Relaxed point defects in CdNaIn3P6S18 (R3)

Each is one defect in a periodic cell, named by the atoms that it adds and removes. Nearby atoms may have rearranged, and its site needn't be the most stable one. Unless it was free, the lattice is the bulk crystal's, which may come from another functional.

One interstitial P atom (Cd2In6Na2P13S36, charge +1), loosely relaxed in r2SCAN+rVV10:
59
Lattice="-5.3336 -9.238 0 -10.6671 0 0 0 -6.1587 -13.3133" pbc="T T T"
Na -5.19 -9.208 -13.258
P -13.97 -12.347 -12.278
P -3.277 -6.178 -12.258
P -8.875 -9.329 -12.207
S -13.752 -14.384 -11.903
S -10.256 -14.435 -11.662
S -6.928 -14.358 -11.73
S -12.227 -11.434 -11.749
S -9.018 -11.248 -11.717
S -10.501 -8.272 -11.657
S -3.204 -8.11 -11.669
S -7.223 -8.233 -11.478
S -5.646 -11.227 -11.234
P -6.002 -9.545 -10.25
S -7.541 -10.359 -8.387
S -8.96 -7.304 -8.355
S -14.313 -10.393 -8.301
S -10.886 -10.086 -8.34
S -2.093 -7.166 -8.328
S -5.435 -6.995 -8.306
S -7.396 -4.175 -8.337
S -3.546 -4.151 -8.264
S -10.736 -4.009 -8.292
P -9.119 -9.229 -7.784
P -14.346 -12.325 -7.747
P -3.717 -6.13 -7.732
Cd -10.831 -12.324 -6.78
In -12.768 -9.174 -6.586
In -7.23 -6.311 -6.567
Na -10.8 -6.205 -6.613
In -1.755 -3.083 -6.514
P -9.056 -9.259 -5.553
P -3.705 -6.154 -5.505
P -8.999 -3.125 -5.517
S -12.65 -11.324 -4.998
S -8.99 -11.251 -5.048
S -7.335 -8.38 -5.009
S -3.802 -8.096 -4.979
S -5.422 -5.198 -4.956
S -5.299 -11.347 -4.935
S -10.768 -8.389 -4.928
S -2.04 -5.162 -4.909
S -8.918 -5.067 -4.934
S -12.445 -7.042 -2.047
S -8.721 -7.279 -1.726
S -3.383 -4.154 -1.676
S -7.074 -4.066 -1.659
S -10.397 -3.968 -1.748
S -1.661 -1.043 -1.742
S -5.006 -0.931 -1.714
S -5.189 -6.962 -1.632
S -8.536 -1.085 -1.633
P -8.621 -9.213 -1.179
P -3.357 -6.124 -1.171
P -8.733 -3.047 -1.125
In -11.901 -8.735 -0.294
Cd -15.74 -9.191 -0.142
In -7.213 -6.082 -0.009
In -12.229 -3.276 -0.039

One interstitial P atom (Cd2In6Na2P13S36, charge +3), loosely relaxed in r2SCAN+rVV10:
59
Lattice="-5.3336 -9.238 0 -10.6671 0 0 0 -6.1587 -13.3133" pbc="T T T"
Cd -5.395 -15.258 -13.275
In -1.808 -9.222 -13.311
Na -5.414 -9.063 -13.29
P -3.609 -6.06 -12.228
P -14.244 -12.143 -12.093
P -9.019 -9.288 -12.026
S -7.279 -14.233 -11.691
S -10.604 -14.36 -11.574
S -14.173 -14.138 -11.632
S -9.108 -11.232 -11.617
S -3.454 -7.996 -11.631
S -5.518 -11.414 -11.501
S -12.621 -11.163 -11.519
S -10.625 -8.203 -11.475
S -7.226 -8.327 -11.33
P -5.888 -9.519 -10.044
S -7.249 -10.49 -8.668
S -10.61 -10.193 -8.497
S -8.703 -7.344 -8.467
S -12.543 -7.318 -8.387
S -5.238 -7.046 -8.37
S -7.188 -4.244 -8.388
S -14.136 -10.467 -8.331
S -3.286 -4.273 -8.276
S -10.546 -4.077 -8.335
P -8.89 -9.268 -7.983
P -14.144 -12.408 -7.783
P -3.471 -6.258 -7.765
Cd -5.268 -3.188 -6.872
Na -10.566 -6.321 -6.719
In -12.551 -9.276 -6.607
In -6.994 -6.36 -6.576
In -1.473 -3.359 -6.418
P -8.744 -9.381 -5.731
P -8.76 -3.221 -5.551
P -3.491 -6.301 -5.526
S -8.732 -11.366 -5.215
S -7.041 -8.512 -5.151
S -12.394 -11.43 -5.056
S -10.452 -8.518 -5.093
S -3.598 -8.237 -4.997
S -5.173 -5.288 -4.985
S -8.713 -5.171 -4.983
S -15.72 -11.453 -4.941
S -12.457 -5.377 -4.883
S -9.037 -7.192 -1.777
S -12.671 -6.822 -1.718
S -1.936 -0.903 -1.681
S -5.337 -0.794 -1.699
S -5.406 -6.892 -1.567
S -3.632 -4.011 -1.645
S -7.315 -3.937 -1.629
S -10.603 -3.844 -1.57
S -8.787 -0.933 -1.403
P -8.948 -9.109 -1.159
P -3.681 -5.932 -1.042
P -8.925 -2.937 -0.957
In -12.242 -8.68 -0.135
In -7.515 -6.048 -0.126

One interstitial P atom (Cd2In6Na2P13S36, charge +5), loosely relaxed in r2SCAN+rVV10:
59
Lattice="-5.3336 -9.238 0 -10.6671 0 0 0 -6.1587 -13.3133" pbc="T T T"
Na -5.496 -9.342 -13.092
S -11.083 -11.685 -12.47
P -9.145 -9.106 -12.155
P -3.66 -6.349 -12.221
P -4.016 -12.48 -11.952
S -7.441 -14.382 -11.65
S -9.32 -11.176 -11.604
S -3.439 -8.282 -11.634
S -10.881 -8.219 -11.645
S -14.336 -14.494 -11.485
S -7.478 -8.278 -11.503
S -5.463 -5.707 -11.536
S -5.679 -11.563 -11.44
P -12.683 -12.857 -10.948
S -12.51 -12.85 -8.909
S -10.521 -3.924 -8.456
S -3.702 -10.048 -8.384
S -1.825 -7.016 -8.402
S -7.161 -10.22 -8.347
S -5.179 -6.969 -8.323
S -3.429 -4.07 -8.282
S -10.542 -10.085 -8.246
S -8.677 -7.247 -8.246
P -14.34 -11.97 -7.964
P -8.765 -9.197 -7.701
P -3.475 -6.05 -7.743
In -12.457 -9.034 -6.718
In -6.901 -12.173 -6.629
Na -10.56 -6.113 -6.62
In -6.826 -6.544 -6.468
Cd -5.071 -3.008 -6.489
P -8.683 -3.046 -5.724
P -8.797 -9.209 -5.453
P -3.39 -6.081 -5.495
S -12.394 -11.203 -5.161
S -8.546 -4.984 -5.21
S -15.66 -11.364 -5.026
S -3.409 -8.021 -4.961
S -8.64 -11.192 -4.906
S -10.519 -8.334 -4.903
S -5.158 -5.201 -4.936
S -1.777 -5.005 -4.932
S -7.076 -8.368 -4.794
S -10.697 -4.061 -1.759
S -5.321 -1.132 -1.779
S -2.01 -1.017 -1.789
S -9.175 -7.364 -1.695
S -8.943 -1.157 -1.686
S -5.347 -7.132 -1.582
S -7.37 -4.135 -1.614
S -3.671 -4.318 -1.506
S -12.604 -7.135 -1.376
P -9.058 -9.304 -1.155
P -9.034 -3.123 -1.108
P -3.651 -6.232 -0.874
In -7.455 -6.3 -0.168
In -1.871 -3.05 -0.194
In -7.056 -0.17 -0.171
Cd -0.208 -0.053 -0.091

One interstitial P atom (Cd2In6Na2P13S36, charge -1), loosely relaxed in r2SCAN+rVV10:
59
Lattice="-5.3336 -9.238 0 -10.6671 0 0 0 -6.1587 -13.3133" pbc="T T T"
In -7.239 -12.134 -13.254
Na -5.405 -9.156 -13.252
In -12.361 -15.091 -13.193
In -12.386 -9.299 -12.951
P -14.24 -12.155 -12.075
P -8.86 -9.09 -12.102
P -3.59 -6.08 -12.122
S -14.285 -14.179 -11.678
S -7.194 -14.314 -11.636
S -8.909 -11.041 -11.584
S -10.531 -14.294 -11.493
S -12.469 -11.387 -11.453
S -10.576 -8.136 -11.484
S -7.233 -8.047 -11.527
S -3.534 -8.008 -11.496
S -5.221 -11.252 -11.402
S -7.187 -10.272 -8.369
S -10.628 -10.204 -8.389
S -8.835 -7.363 -8.354
S -12.513 -7.165 -8.421
S -5.189 -7.135 -8.375
S -7.202 -4.184 -8.37
S -14.204 -10.412 -8.314
S -3.399 -4.199 -8.345
S -10.534 -4.059 -8.331
P -14.165 -12.348 -7.776
P -8.865 -9.322 -7.822
P -3.506 -6.181 -7.823
In -6.914 -12.236 -6.655
In -12.541 -9.226 -6.737
In -7.029 -6.409 -6.694
Cd -5.303 -3.143 -6.746
Na -10.634 -6.208 -6.581
P -8.905 -9.307 -5.603
P -3.472 -6.195 -5.6
P -8.813 -3.169 -5.545
S -8.794 -11.289 -5.064
S -3.488 -8.13 -5.074
S -5.234 -5.294 -5.078
S -12.486 -11.336 -5.034
S -10.638 -8.467 -5.007
S -7.245 -8.371 -5.003
S -8.674 -5.114 -4.994
S -1.895 -5.108 -4.965
S -15.794 -11.433 -4.932
S -5.472 -8.098 -2.464
P -5.511 -6.202 -1.854
S -7.38 -3.904 -1.706
S -8.985 -7.187 -1.559
S -12.65 -7.007 -1.617
S -2.128 -1.105 -1.573
S -5.392 -0.772 -1.573
S -10.682 -3.777 -1.498
S -8.79 -0.949 -1.514
S -3.333 -3.928 -1.433
P -8.981 -9.115 -1.039
P -3.535 -5.894 -0.999
P -8.947 -2.903 -1.009
Cd -5.486 -9.18 -0.124

One interstitial P atom (Cd2In6Na2P13S36, charge -3), loosely relaxed in r2SCAN+rVV10:
59
Lattice="-5.3336 -9.238 0 -10.6671 0 0 0 -6.1587 -13.3133" pbc="T T T"
In -12.291 -15.107 -13.257
In -7.152 -12.14 -13.249
Na -5.314 -9.14 -13.238
In -12.31 -9.297 -13.028
P -14.167 -12.148 -12.114
P -8.791 -9.085 -12.119
P -3.516 -6.094 -12.149
S -14.191 -14.172 -11.714
S -10.47 -14.302 -11.563
S -7.137 -14.322 -11.636
S -8.823 -11.026 -11.58
S -7.173 -8.025 -11.552
S -12.411 -11.363 -11.49
S -10.521 -8.143 -11.535
S -3.426 -8.019 -11.531
S -5.149 -11.26 -11.426
S -4.996 -7.135 -8.622
S -9.022 -7.543 -8.506
S -10.742 -10.36 -8.354
S -12.368 -7.063 -8.357
S -7.413 -4.061 -8.407
S -3.746 -10.282 -8.267
S -3.436 -4.162 -8.326
S -10.671 -3.965 -8.269
S -7.287 -10.305 -8.241
P -3.467 -6.165 -7.888
P -9.013 -9.38 -7.782
P -14.312 -12.236 -7.721
In -12.597 -9.191 -6.818
Cd -5.535 -3.324 -6.762
In -6.985 -6.596 -6.59
Na -10.408 -6.183 -6.596
In -7.059 -12.239 -6.505
P -3.445 -6.134 -5.632
P -9.069 -9.408 -5.529
P -8.977 -3.053 -5.469
S -3.547 -8.078 -5.151
S -9.118 -11.422 -5.073
S -12.62 -11.234 -5.037
S -10.783 -8.459 -5.033
S -1.747 -5.185 -5.025
S -5.276 -11.211 -4.931
S -5.049 -5.171 -4.889
S -8.841 -4.9 -4.788
S -7.489 -8.639 -4.681
S -5.422 -8.125 -2.44
P -5.458 -6.216 -1.884
S -12.587 -7.013 -1.664
S -7.274 -3.905 -1.681
S -8.903 -7.201 -1.564
S -2.04 -1.137 -1.582
S -8.727 -0.966 -1.551
S -5.298 -0.792 -1.612
S -3.28 -3.944 -1.485
S -10.577 -3.815 -1.532
P -8.89 -9.133 -1.069
P -3.481 -5.906 -1.044
P -8.862 -2.913 -1.025
Cd -5.401 -9.167 -0.104

One interstitial P atom (Cd2In6Na2P13S36, charge +2, atomic moments summing to 0.5 μB), loosely relaxed in r2SCAN+rVV10:
59
Lattice="-5.3336 -9.238 0 -10.6671 0 0 0 -6.1587 -13.3133" pbc="T T T"
Na -5.337 -9.307 -13.203
P -14.163 -12.451 -12.278
P -3.474 -6.305 -12.227
P -8.971 -9.496 -12.119
S -14.005 -14.451 -11.797
S -7.143 -14.494 -11.67
S -5.26 -11.666 -11.669
S -12.513 -11.496 -11.669
S -10.473 -14.569 -11.641
S -8.936 -11.42 -11.639
S -10.639 -8.485 -11.592
S -3.367 -8.239 -11.635
S -7.341 -8.329 -11.421
P -6.168 -9.222 -9.825
S -7.504 -10.289 -8.601
S -10.783 -9.948 -8.382
S -8.817 -7.135 -8.42
S -14.206 -10.244 -8.294
S -1.962 -7.056 -8.337
S -5.298 -6.814 -8.313
S -7.288 -4.026 -8.349
S -10.639 -3.84 -8.282
S -3.376 -4.009 -8.218
P -9.053 -9.035 -7.861
P -14.234 -12.172 -7.737
P -3.552 -5.996 -7.71
Cd -10.713 -12.206 -6.805
Na -10.657 -6.087 -6.656
In -12.648 -9.05 -6.57
In -7.087 -6.144 -6.559
In -1.572 -3.091 -6.38
P -8.889 -9.134 -5.627
P -3.576 -6.06 -5.481
P -8.854 -3.001 -5.505
S -8.843 -11.129 -5.136
S -7.155 -8.282 -5.101
S -12.498 -11.208 -4.993
S -10.589 -8.276 -4.969
S -3.706 -8.005 -4.989
S -15.814 -11.237 -4.875
S -5.273 -5.072 -4.937
S -8.797 -4.952 -4.945
S -1.88 -5.132 -4.839
S -12.518 -7.082 -1.897
S -8.853 -7.397 -1.705
S -5.278 -7.172 -1.725
S -3.567 -4.264 -1.689
S -10.506 -4.093 -1.671
S -1.814 -1.153 -1.702
S -5.172 -1.034 -1.712
S -7.188 -4.16 -1.645
S -8.688 -1.186 -1.51
P -3.544 -6.228 -1.197
P -8.795 -9.328 -1.15
P -8.838 -3.179 -1.041
In -12.106 -8.897 -0.237
In -7.211 -6.262 -0.065
In -12.403 -3.363 -0.05
Cd -10.616 -0.12 -0.021

One interstitial P atom (Cd2In6Na2P13S36, charge -2, atomic moments summing to 0.7 μB), loosely relaxed in r2SCAN+rVV10:
59
Lattice="-5.3336 -9.238 0 -10.6671 0 0 0 -6.1587 -13.3133" pbc="T T T"
In -12.297 -15.096 -13.233
In -7.155 -12.136 -13.248
Na -5.321 -9.132 -13.239
In -12.309 -9.304 -13
P -14.176 -12.154 -12.101
P -8.789 -9.087 -12.11
P -3.521 -6.086 -12.137
S -14.21 -14.178 -11.702
S -7.133 -14.317 -11.638
S -8.831 -11.034 -11.582
S -10.47 -14.297 -11.533
S -12.421 -11.367 -11.469
S -10.517 -8.147 -11.509
S -7.172 -8.032 -11.534
S -3.446 -8.012 -11.515
S -5.161 -11.258 -11.423
S -5.141 -7.125 -8.461
S -10.721 -10.278 -8.385
S -8.933 -7.459 -8.408
S -12.47 -7.118 -8.395
S -7.348 -4.105 -8.39
S -14.357 -10.337 -8.291
S -7.269 -10.305 -8.298
S -3.438 -4.183 -8.335
S -10.641 -4.005 -8.291
P -8.97 -9.362 -7.801
P -3.515 -6.172 -7.848
P -14.277 -12.282 -7.742
In -12.605 -9.213 -6.787
Cd -5.458 -3.224 -6.775
In -7.023 -12.241 -6.559
In -7.057 -6.495 -6.63
Na -10.561 -6.192 -6.585
P -9.027 -9.369 -5.57
P -3.486 -6.157 -5.616
P -8.933 -3.104 -5.5
S -9.006 -11.363 -5.052
S -3.54 -8.098 -5.118
S -12.585 -11.282 -5.036
S -10.746 -8.464 -5.023
S -5.187 -5.237 -5.006
S -1.846 -5.146 -4.979
S -5.239 -11.306 -4.925
S -7.391 -8.509 -4.87
S -8.79 -4.994 -4.878
S -5.419 -8.122 -2.457
P -5.452 -6.22 -1.872
S -12.584 -7.009 -1.651
S -7.282 -3.907 -1.688
S -8.904 -7.197 -1.563
S -2.052 -1.127 -1.581
S -5.312 -0.781 -1.597
S -3.277 -3.938 -1.461
S -10.585 -3.811 -1.519
S -8.724 -0.966 -1.539
P -8.901 -9.127 -1.055
P -3.476 -5.903 -1.026
P -8.865 -2.914 -1.016
Cd -5.407 -9.178 -0.115

One interstitial S atom (Cd2In6Na2P12S37, charge +2), relaxed in r2SCAN+rVV10:
59
Lattice="-5.3336 -9.238 0 -10.6671 0 0 0 -6.1587 -13.3133" pbc="T T T"
Na -5.307 -9.371 -13.168
P -14.104 -12.536 -12.313
P -8.933 -9.603 -12.186
P -3.402 -6.401 -12.237
S -13.931 -14.538 -11.845
S -7.067 -14.587 -11.693
S -5.178 -11.75 -11.677
S -12.443 -11.589 -11.723
S -8.843 -11.517 -11.681
S -10.605 -8.607 -11.645
S -3.303 -8.331 -11.641
S -5.066 -5.423 -11.644
S -7.372 -8.36 -11.45
S -6.39 -9.278 -9.809
S -7.727 -10.276 -8.707
S -8.821 -7.053 -8.407
S -14.268 -10.153 -8.28
S -10.873 -9.819 -8.319
S -2.012 -6.962 -8.294
S -5.325 -6.74 -8.267
S -7.342 -3.94 -8.33
S -5.364 -12.983 -8.248
S -3.425 -3.921 -8.176
P -9.128 -8.921 -7.808
P -14.285 -12.076 -7.722
P -3.607 -5.909 -7.665
Cd -10.771 -12.111 -6.797
Na -10.682 -6.016 -6.642
In -12.718 -8.963 -6.535
In -7.096 -6.056 -6.527
In -1.611 -3.029 -6.329
P -8.936 -9.039 -5.587
P -8.888 -2.918 -5.49
P -3.608 -5.97 -5.441
S -8.89 -11.044 -5.127
S -7.182 -8.209 -5.087
S -12.533 -11.127 -4.972
S -3.754 -7.918 -4.953
S -10.63 -8.191 -4.91
S -5.298 -4.977 -4.892
S -8.827 -4.871 -4.938
S -5.178 -11.156 -4.849
S -1.896 -5.066 -4.805
S -12.469 -7.147 -1.946
S -5.223 -7.269 -1.762
S -8.798 -7.471 -1.696
S -3.553 -4.34 -1.694
S -10.459 -4.174 -1.734
S -7.122 -4.243 -1.67
S -1.762 -1.228 -1.737
S -5.121 -1.108 -1.712
S -8.626 -1.273 -1.522
P -8.734 -9.406 -1.16
P -3.499 -6.312 -1.228
P -8.788 -3.273 -1.096
In -12.013 -8.92 -0.264
In -7.107 -6.349 -0.086
In -12.365 -3.447 -0.097
Cd -10.557 -0.218 -0.053

One interstitial S atom (Cd2In6Na2P12S37, charge +4), loosely relaxed in r2SCAN+rVV10:
59
Lattice="-5.3336 -9.238 0 -10.6671 0 0 0 -6.1587 -13.3133" pbc="T T T"
Na -5.339 -9.247 -13.193
P -14.159 -12.407 -12.291
P -3.482 -6.242 -12.224
P -9.02 -9.478 -12.059
S -13.996 -14.41 -11.833
S -7.14 -14.437 -11.676
S -5.267 -11.662 -11.665
S -12.541 -11.416 -11.65
S -10.475 -14.5 -11.64
S -8.926 -11.388 -11.565
S -3.378 -8.172 -11.616
S -10.641 -8.421 -11.548
S -7.357 -8.277 -11.304
S -6.236 -9.241 -9.855
S -7.477 -10.344 -8.726
S -8.793 -7.183 -8.469
S -10.762 -10.01 -8.433
S -14.209 -10.287 -8.311
S -1.975 -7.135 -8.348
S -5.313 -6.789 -8.335
S -7.3 -4.079 -8.34
S -10.663 -3.857 -8.257
S -3.346 -4.047 -8.181
P -9.067 -9.069 -7.924
P -14.242 -12.211 -7.729
P -3.538 -6.042 -7.715
Cd -10.715 -12.26 -6.816
Na -10.651 -6.142 -6.702
In -12.67 -9.116 -6.564
In -7.087 -6.159 -6.524
In -1.526 -3.194 -6.271
P -8.844 -9.199 -5.645
P -3.589 -6.125 -5.474
P -8.838 -3.033 -5.489
S -8.826 -11.182 -5.146
S -7.127 -8.331 -5.118
S -12.464 -11.256 -4.992
S -10.549 -8.325 -5.034
S -3.745 -8.071 -5.004
S -5.261 -5.107 -4.924
S -8.804 -4.992 -4.943
S -15.784 -11.27 -4.826
S -1.87 -5.248 -4.815
S -12.529 -7.008 -1.93
S -8.855 -7.352 -1.728
S -5.272 -7.118 -1.746
S -3.589 -4.195 -1.701
S -1.813 -1.108 -1.704
S -5.179 -0.988 -1.726
S -10.498 -4.099 -1.587
S -7.183 -4.13 -1.614
S -8.693 -1.165 -1.486
P -8.804 -9.285 -1.161
P -3.551 -6.156 -1.208
P -8.831 -3.146 -1.035
In -12.071 -8.794 -0.275
In -7.218 -6.246 -0.09
In -12.448 -3.285 -0.056
Cd -10.622 -0.041 -0.053

One interstitial S atom (Cd2In6Na2P12S37, charge -2), loosely relaxed in r2SCAN+rVV10:
59
Lattice="-5.3336 -9.238 0 -10.6671 0 0 0 -6.1587 -13.3133" pbc="T T T"
Na -5.243 -9.229 -13.298
S -12.047 -11.516 -12.306
P -8.754 -9.21 -12.3
P -3.39 -6.229 -12.21
P -13.982 -12.235 -11.924
S -5.248 -11.444 -11.754
S -10.519 -8.319 -11.775
S -7.091 -14.387 -11.659
S -13.976 -14.313 -11.656
S -8.759 -11.143 -11.743
S -3.251 -8.19 -11.707
S -7.161 -8.136 -11.685
S -10.386 -14.542 -11.568
S -13.506 -11.468 -9.953
S -10.706 -3.979 -8.366
S -7.398 -10.272 -8.342
S -10.815 -10.156 -8.267
S -8.951 -7.35 -8.302
S -2.025 -7.132 -8.273
S -5.359 -7.097 -8.187
S -3.559 -4.178 -8.218
S -7.285 -4.3 -8.105
P -14.306 -12.16 -8.032
S -4.083 -10.117 -7.69
P -9.029 -9.281 -7.739
P -3.677 -6.149 -7.653
In -7.02 -12.203 -6.614
In -12.714 -9.201 -6.564
Na -10.747 -6.14 -6.599
Cd -5.47 -3.122 -6.619
In -7.221 -6.29 -6.489
P -9.006 -3.156 -5.636
P -9.01 -9.266 -5.512
P -3.614 -6.139 -5.421
S -12.666 -11.348 -4.97
S -8.927 -11.246 -4.984
S -10.723 -8.379 -4.918
S -7.298 -8.376 -4.948
S -8.894 -5.08 -4.9
S -1.975 -5.084 -4.908
S -3.639 -8.056 -4.846
S -5.347 -5.232 -4.85
S -10.657 -2.266 -4.846
S -12.567 -7.237 -1.804
S -10.431 -3.991 -1.818
S -7.115 -4.03 -1.799
S -5.235 -7.117 -1.669
S -3.508 -4.287 -1.744
S -8.679 -1.063 -1.713
S -1.782 -0.978 -1.748
S -5.121 -0.914 -1.696
S -8.858 -7.248 -1.619
P -8.779 -3.045 -1.219
P -8.768 -9.19 -1.125
P -3.471 -6.217 -1.002
In -12.346 -3.21 -0.238
In -7.069 -6.087 -0.108
Cd -15.829 -9.197 -0.01
In -12.189 -9.046 -0.036

One interstitial S atom (Cd2In6Na2P12S37, charge -4), loosely relaxed in r2SCAN+rVV10:
59
Lattice="-5.3336 -9.238 0 -10.6671 0 0 0 -6.1587 -13.3133" pbc="T T T"
Na -5.209 -9.309 -13.257
S -11.803 -11.787 -12.387
P -8.727 -9.199 -12.268
P -3.357 -6.326 -12.157
P -13.894 -12.199 -11.976
S -5.371 -11.56 -11.827
S -10.475 -8.261 -11.751
S -13.95 -14.291 -11.685
S -8.811 -11.096 -11.7
S -7.124 -8.133 -11.675
S -7.084 -14.472 -11.615
S -3.246 -8.299 -11.64
S -5.015 -5.401 -11.501
S -13.572 -11.407 -9.99
S -7.529 -10.302 -8.424
S -10.938 -10.15 -8.317
S -8.993 -7.366 -8.336
S -10.666 -3.879 -8.331
S -5.268 -7.1 -8.212
S -1.965 -7.05 -8.249
S -3.531 -4.131 -8.214
S -7.304 -4.455 -8.075
P -14.298 -11.945 -8.004
P -9.132 -9.283 -7.79
S -4.387 -9.963 -7.693
P -3.655 -6.1 -7.662
In -12.895 -9.199 -6.703
Cd -5.581 -3.152 -6.744
In -6.98 -12.132 -6.62
Na -10.68 -6.064 -6.585
In -7.2 -6.304 -6.501
P -9.077 -9.273 -5.564
P -8.997 -3.132 -5.624
P -3.601 -6.086 -5.429
S -12.67 -11.267 -5.01
S -8.99 -11.25 -5.05
S -10.764 -8.372 -4.968
S -7.334 -8.41 -5.01
S -3.623 -8.001 -4.854
S -1.959 -5.042 -4.91
S -5.331 -5.192 -4.844
S -8.852 -5.04 -4.833
S -10.656 -2.257 -4.787
S -12.593 -7.292 -1.874
S -10.413 -3.953 -1.791
S -7.107 -4.016 -1.785
S -5.224 -7.091 -1.715
S -3.395 -4.27 -1.698
S -8.644 -1.048 -1.691
S -1.762 -1.035 -1.697
S -8.858 -7.31 -1.561
S -5.103 -0.96 -1.648
P -8.755 -3.025 -1.19
P -8.737 -9.264 -1.072
P -3.448 -6.222 -1.027
In -7.106 -6.1 -0.09
Cd -15.819 -9.143 -0.035
In -12.156 -9.004 -0.013
In -12.235 -3.374 -0.027

One interstitial S atom (Cd2In6Na2P12S37, charge +3, atomic moments summing to 0.7 μB), relaxed in r2SCAN+rVV10:
59
Lattice="-5.3336 -9.238 0 -10.6671 0 0 0 -6.1587 -13.3133" pbc="T T T"
Na -5.338 -9.261 -13.184
P -14.152 -12.427 -12.3
P -3.462 -6.275 -12.225
P -9.009 -9.501 -12.115
S -13.989 -14.429 -11.833
S -7.123 -14.466 -11.679
S -5.248 -11.66 -11.68
S -12.512 -11.458 -11.686
S -10.456 -14.533 -11.631
S -8.933 -11.417 -11.63
S -10.646 -8.464 -11.586
S -3.365 -8.206 -11.621
S -7.378 -8.305 -11.361
S -6.308 -9.25 -9.826
S -7.57 -10.345 -8.72
S -10.798 -9.968 -8.389
S -8.797 -7.161 -8.436
S -14.221 -10.265 -8.305
S -1.964 -7.091 -8.325
S -5.293 -6.799 -8.304
S -7.301 -4.052 -8.343
S -10.66 -3.85 -8.258
S -3.358 -4.026 -8.18
P -9.084 -9.043 -7.873
P -14.244 -12.189 -7.731
P -3.542 -6.019 -7.692
Cd -10.721 -12.238 -6.809
Na -10.646 -6.121 -6.667
In -12.676 -9.088 -6.562
In -7.075 -6.153 -6.529
In -1.546 -3.163 -6.299
P -8.869 -9.171 -5.624
P -3.576 -6.095 -5.459
P -8.842 -3.025 -5.495
S -8.839 -11.162 -5.137
S -7.132 -8.322 -5.115
S -12.48 -11.236 -4.99
S -10.566 -8.306 -4.982
S -3.724 -8.042 -4.98
S -5.26 -5.09 -4.915
S -8.797 -4.979 -4.935
S -15.793 -11.259 -4.846
S -1.863 -5.199 -4.806
S -12.515 -7.033 -1.928
S -5.266 -7.145 -1.753
S -8.849 -7.365 -1.716
S -3.585 -4.22 -1.7
S -10.498 -4.082 -1.654
S -1.81 -1.121 -1.715
S -5.173 -0.999 -1.71
S -7.172 -4.138 -1.637
S -8.674 -1.171 -1.496
P -8.791 -9.297 -1.155
P -3.543 -6.186 -1.218
P -8.827 -3.16 -1.056
In -12.062 -8.806 -0.257
In -7.187 -6.254 -0.09
In -12.43 -3.316 -0.068
Cd -10.611 -0.079 -0.056

One interstitial S atom (Cd2In6Na2P12S37, charge +1, atomic moments summing to 0.7 μB), relaxed in r2SCAN+rVV10:
59
Lattice="-5.3336 -9.238 0 -10.6671 0 0 0 -6.1587 -13.3133" pbc="T T T"
Na -5.267 -9.343 -13.298
P -14.152 -12.434 -12.28
P -8.827 -9.314 -12.295
P -3.454 -6.288 -12.259
S -14.044 -14.421 -11.768
S -7.229 -8.196 -11.763
S -10.443 -14.547 -11.682
S -7.126 -14.463 -11.714
S -5.224 -11.6 -11.694
S -12.48 -11.496 -11.684
S -8.836 -11.245 -11.727
S -10.567 -8.416 -11.719
S -3.336 -8.229 -11.681
S -6.224 -9.372 -9.292
S -7.634 -10.451 -8.524
S -8.793 -7.213 -8.384
S -14.094 -10.278 -8.285
S -10.85 -9.933 -8.293
S -1.992 -7.061 -8.292
S -5.297 -6.822 -8.295
S -7.303 -4.083 -8.306
S -10.646 -3.828 -8.275
S -3.409 -4.009 -8.185
P -14.23 -12.187 -7.722
P -9.11 -9.068 -7.742
P -3.585 -5.995 -7.674
Cd -10.754 -12.217 -6.765
Na -10.678 -6.089 -6.665
In -12.679 -9.041 -6.484
In -7.095 -6.185 -6.536
In -1.622 -3.047 -6.389
P -8.96 -9.135 -5.528
P -8.886 -3.011 -5.493
P -3.598 -6.039 -5.45
S -12.532 -11.228 -4.952
S -8.908 -11.133 -5.05
S -7.2 -8.297 -5.042
S -5.176 -11.222 -4.891
S -10.645 -8.245 -4.874
S -3.738 -7.982 -4.933
S -5.308 -5.07 -4.902
S -8.837 -4.962 -4.941
S -1.899 -5.108 -4.836
S -12.479 -7.204 -1.811
S -10.52 -4.107 -1.758
S -7.179 -4.144 -1.77
S -1.807 -1.145 -1.751
S -8.812 -7.378 -1.722
S -5.252 -7.154 -1.734
S -3.467 -4.313 -1.725
S -8.733 -1.169 -1.733
S -5.146 -1.027 -1.748
P -8.779 -9.314 -1.177
P -3.479 -6.27 -1.194
P -8.846 -3.151 -1.204
In -12.201 -9.147 -0.14
In -7.18 -6.199 -0.083
In -12.342 -3.357 -0.058
Cd -10.593 -0.102 -0.097
